Relaxed structures from a DFT study of gaseous InMe(PH3); name: methyl(phosphine)indium

They can include metastable forms and fragments. An ion may have rearranged or come apart. Learned potentials proposed many of the starting structures.

The neutral form of InMe(PH3) (1 C, 6 H, 1 In and 1 P atoms, singlet), relaxed in ωB97X-D3(BJ):
9
pbc="F F F"
In 1.465 -1.662 0.643
C -0.404 -0.684 1.435
H -1.255 -0.783 0.751
H -0.693 -1.155 2.382
H -0.262 0.385 1.634
P 0.595 0.588 -1.475
H 0.314 1.803 -0.814
H -0.74 0.33 -1.855
H 0.98 1.177 -2.701

The cation of InMe(PH3) (1 C, 6 H, 1 In and 1 P atoms, charge +1, doublet), relaxed in ωB97X-D3(BJ):
9
pbc="F F F"
In 0.582 -1.402 0.005
C -0.414 -0.82 1.862
H -1.445 -0.585 1.596
H -0.357 -1.648 2.564
H 0.116 0.059 2.231
P 0.394 0.751 -1.737
H -0.198 1.964 -1.347
H -0.3 0.481 -2.927
H 1.622 1.2 -2.247

The anion of InMe(PH3) (1 C, 6 H, 1 In and 1 P atoms, charge -1, doublet), relaxed in ωB97X-D3(BJ):
9
pbc="F F F"
In 1.521 -1.55 0.471
C -0.425 -0.624 1.351
H -1.31 -0.77 0.719
H -0.606 -1.155 2.295
H -0.339 0.444 1.587
P 0.587 0.497 -1.36
H 0.36 1.743 -0.723
H -0.769 0.338 -1.743
H 0.981 1.078 -2.597
